Relaxed structures: Fm-3m TiN(100) on Cmcm YGe(001)

10 cells of TiN(100) on 4 of YGe(001), with [001] along [100]; the film is strained by +1.0% and +1.0% in the plane and −0.2% along its normal. The learned potential PET-MAD placed the film on the substrate, for up to three pairs of terminations. DFT then relaxed up to 6 Å on each side of the interface, with the rest of the substrate held and the rest of the film rigid, and the same atoms of each slab alone.

The interface (24 Ge, 60 N, 60 Ti and 24 Y atoms), relaxed in r2SCAN+rVV10:
168
Lattice="4.2763 0 0 0 21.3701 0 0 0 38.4" pbc="T T F"
Ge 0.004 4.721 7.604
Ge 2.142 10.063 7.604
Ge 0.004 15.406 7.604
Ge 2.142 20.748 7.604
Y 0.002 1.481 7.659
Y 2.14 6.824 7.659
Y 0.002 12.166 7.659
Y 2.14 17.509 7.659
Ge 2.139 0.96 9.619
Y 2.14 3.929 9.605
Ge 0.001 6.303 9.619
Y 0.002 9.272 9.605
Ge 2.139 11.645 9.619
Y 2.14 14.614 9.605
Ge 0.001 16.988 9.619
Y 0.002 19.957 9.605
Y 0.002 1.52 11.63
Ge 0 4.486 11.64
Y 2.14 6.862 11.63
Ge 2.139 9.829 11.64
Y 0.002 12.205 11.63
Ge 0 15.171 11.64
Y 2.14 17.547 11.63
Ge 2.139 20.514 11.64
Ge 2.141 11.676 13.537
Y 2.139 3.911 13.627
Ge 0.002 6.305 13.57
Y 0.003 9.253 13.579
Y 2.139 14.614 13.585
Ge 2.138 0.985 13.669
Ge 0.001 17.014 13.69
Y 4.276 19.943 13.654
Y 2.14 6.936 15.515
Y 0.005 12.207 15.508
Ge 0.002 4.546 15.627
Ge 2.144 9.851 15.588
Ge 4.274 15.174 15.572
Y 4.274 1.579 15.72
Ge 2.135 20.523 15.657
Y 2.137 17.5 15.781
Ge 2.151 11.511 17.439
Ge 4.275 6.31 17.466
Y 0.012 9.21 17.501
Y 2.13 14.374 17.626
Ge 2.131 0.808 17.735
Y 4.27 20.14 17.735
Y 2.139 4.448 17.767
Ge 4.27 16.472 17.82
N 2.12 5.508 20.13
N 4.255 7.765 20.138
N 2.119 14.145 20.071
N 4.258 20.499 20.133
N 4.255 3.409 20.157
Ti 4.259 5.58 20.207
N 2.112 9.819 20.246
Ti 2.115 11.884 20.19
N 2.118 18.4 20.227
N 2.117 1.305 20.318
Ti 4.255 1.327 20.274
Ti 2.118 7.751 20.296
N 4.256 11.967 20.265
Ti 4.257 14.197 20.264
Ti 2.117 16.343 20.28
Ti 2.12 20.592 20.263
Ti 2.116 3.316 20.428
Ti 4.25 9.885 20.434
N 4.255 16.3 20.358
Ti 4.256 18.32 20.368
N 4.256 1.298 22.308
Ti 2.118 5.556 22.304
N 4.256 5.565 22.29
N 2.117 7.711 22.292
Ti 4.255 7.668 22.323
N 2.117 11.995 22.3
Ti 4.255 12.043 22.345
Ti 2.117 14.098 22.284
N 4.255 14.131 22.29
N 2.118 16.258 22.314
N 4.256 18.396 22.346
N 2.118 20.53 22.319
Ti 4.256 20.522 22.316
Ti 2.118 1.254 22.39
N 2.117 3.423 22.362
Ti 4.255 3.468 22.356
N 4.254 9.848 22.362
Ti 2.114 9.872 22.371
Ti 4.256 16.246 22.387
Ti 2.117 18.438 22.359
Ti 4.256 1.302 24.423
Ti 2.118 3.43 24.43
N 2.118 5.576 24.436
Ti 4.256 5.576 24.404
Ti 2.118 7.713 24.404
N 4.256 7.705 24.442
Ti 4.255 9.845 24.436
Ti 2.117 11.981 24.42
N 2.118 14.119 24.431
Ti 4.256 14.133 24.414
Ti 2.118 16.258 24.429
Ti 4.256 18.385 24.428
Ti 2.118 20.539 24.425
N 4.256 20.532 24.446
N 2.118 1.293 24.469
N 4.256 3.44 24.457
N 2.117 9.848 24.466
N 4.255 11.99 24.452
N 4.256 16.258 24.469
N 2.118 18.398 24.462
N 4.258 1.299 26.525
N 2.119 3.436 26.525
N 4.258 5.573 26.525
N 2.119 7.71 26.525
N 4.258 9.847 26.525
N 2.119 11.984 26.525
N 4.258 14.121 26.525
N 2.119 16.258 26.525
N 4.258 18.395 26.525
N 2.119 20.532 26.525
Ti 2.117 1.299 26.553
Ti 4.255 3.436 26.553
Ti 2.117 5.573 26.553
Ti 4.255 7.71 26.553
Ti 2.117 9.847 26.553
Ti 4.255 11.984 26.553
Ti 2.117 14.121 26.553
Ti 4.255 16.258 26.553
Ti 2.117 18.395 26.553
Ti 4.255 20.532 26.553
N 2.119 1.297 28.647
Ti 4.256 1.297 28.627
Ti 2.118 3.434 28.627
N 4.257 3.434 28.647
N 2.119 5.571 28.647
Ti 4.256 5.571 28.627
Ti 2.118 7.708 28.627
N 4.257 7.708 28.647
N 2.119 9.845 28.647
Ti 4.256 9.845 28.627
Ti 2.118 11.982 28.627
N 4.257 11.982 28.647
N 2.119 14.119 28.647
Ti 4.256 14.119 28.627
Ti 2.118 16.256 28.627
N 4.257 16.256 28.647
N 2.119 18.393 28.647
Ti 4.256 18.393 28.627
Ti 2.118 20.53 28.627
N 4.257 20.53 28.647
Ti 2.12 1.296 30.618
Ti 4.258 3.433 30.618
Ti 2.12 5.571 30.618
Ti 4.258 7.707 30.618
Ti 2.12 9.845 30.618
Ti 4.258 11.982 30.618
Ti 2.12 14.118 30.618
Ti 4.258 16.256 30.618
Ti 2.12 18.392 30.618
Ti 4.258 20.529 30.618
N 4.259 1.299 30.79
N 2.121 3.436 30.79
N 4.259 5.573 30.79
N 2.121 7.71 30.79
N 4.259 9.847 30.79
N 2.121 11.984 30.79
N 4.259 14.121 30.79
N 2.121 16.258 30.79
N 4.259 18.395 30.79
N 2.121 20.532 30.79

The strained slab of Fm-3m TiN(100) alone (60 N and 60 Ti atoms), relaxed in r2SCAN+rVV10:
120
Lattice="4.2763 0 0 0 21.3701 0 0 0 24" pbc="T T F"
N 2.118 1.293 6.707
N 4.256 3.43 6.707
N 2.118 5.567 6.707
N 4.256 7.704 6.707
N 2.118 9.841 6.707
N 4.256 11.978 6.707
N 2.118 14.115 6.707
N 4.256 16.252 6.707
N 2.118 18.389 6.707
N 4.256 20.526 6.707
Ti 4.256 1.293 6.867
Ti 2.118 3.429 6.867
Ti 4.256 5.566 6.867
Ti 2.118 7.703 6.867
Ti 4.256 9.84 6.867
Ti 2.118 11.978 6.867
Ti 4.256 14.115 6.867
Ti 2.118 16.252 6.867
Ti 4.256 18.388 6.867
Ti 2.118 20.526 6.867
N 4.256 1.293 8.835
N 2.118 3.43 8.835
N 4.256 5.567 8.835
N 2.118 7.704 8.835
N 4.256 9.841 8.835
N 2.118 11.978 8.835
N 4.256 14.115 8.835
N 2.118 16.252 8.835
N 4.256 18.389 8.835
N 2.118 20.526 8.835
Ti 2.118 1.293 8.879
Ti 4.256 3.43 8.879
Ti 2.118 5.567 8.879
Ti 4.256 7.704 8.879
Ti 2.118 9.841 8.879
Ti 4.256 11.978 8.879
Ti 2.118 14.115 8.879
Ti 4.256 16.252 8.879
Ti 2.118 18.389 8.879
Ti 4.256 20.526 8.879
Ti 4.256 1.293 10.927
Ti 2.118 3.43 10.927
Ti 4.256 5.567 10.927
Ti 2.118 7.704 10.927
Ti 4.256 9.841 10.927
Ti 2.118 11.978 10.927
Ti 4.257 14.115 10.927
Ti 2.119 16.252 10.927
Ti 4.257 18.389 10.927
Ti 2.118 20.526 10.927
N 2.118 1.293 10.976
N 4.256 3.43 10.976
N 2.118 5.567 10.976
N 4.257 7.704 10.976
N 2.118 9.841 10.976
N 4.256 11.978 10.976
N 2.119 14.115 10.976
N 4.257 16.252 10.976
N 2.118 18.389 10.976
N 4.256 20.526 10.976
N 4.258 1.293 13.04
N 2.12 3.43 13.04
N 4.258 5.567 13.04
N 2.12 7.704 13.04
N 4.258 9.841 13.04
N 2.12 11.978 13.04
N 4.258 14.115 13.04
N 2.12 16.252 13.04
N 4.258 18.389 13.04
N 2.12 20.526 13.04
Ti 2.117 1.294 13.069
Ti 4.255 3.431 13.069
Ti 2.117 5.568 13.069
Ti 4.255 7.705 13.069
Ti 2.117 9.842 13.069
Ti 4.255 11.979 13.069
Ti 2.117 14.116 13.069
Ti 4.255 16.253 13.069
Ti 2.117 18.39 13.069
Ti 4.255 20.527 13.069
Ti 4.256 1.292 15.143
Ti 2.118 3.429 15.143
Ti 4.256 5.566 15.143
Ti 2.118 7.703 15.143
Ti 4.256 9.84 15.143
Ti 2.118 11.977 15.143
Ti 4.256 14.114 15.143
Ti 2.118 16.251 15.143
Ti 4.256 18.388 15.143
Ti 2.118 20.525 15.143
N 2.119 1.291 15.162
N 4.258 3.428 15.162
N 2.119 5.565 15.162
N 4.258 7.702 15.162
N 2.119 9.839 15.162
N 4.258 11.976 15.162
N 2.119 14.113 15.162
N 4.258 16.25 15.162
N 2.119 18.387 15.162
N 4.258 20.524 15.162
Ti 2.12 1.291 17.133
Ti 4.258 3.428 17.133
Ti 2.12 5.565 17.133
Ti 4.258 7.702 17.133
Ti 2.12 9.839 17.133
Ti 4.258 11.976 17.133
Ti 2.12 14.113 17.133
Ti 4.258 16.25 17.133
Ti 2.12 18.387 17.133
Ti 4.258 20.524 17.133
N 4.259 1.293 17.305
N 2.121 3.43 17.305
N 4.259 5.567 17.305
N 2.121 7.704 17.305
N 4.259 9.841 17.305
N 2.121 11.978 17.305
N 4.259 14.115 17.305
N 2.121 16.252 17.305
N 4.259 18.39 17.305
N 2.121 20.526 17.305
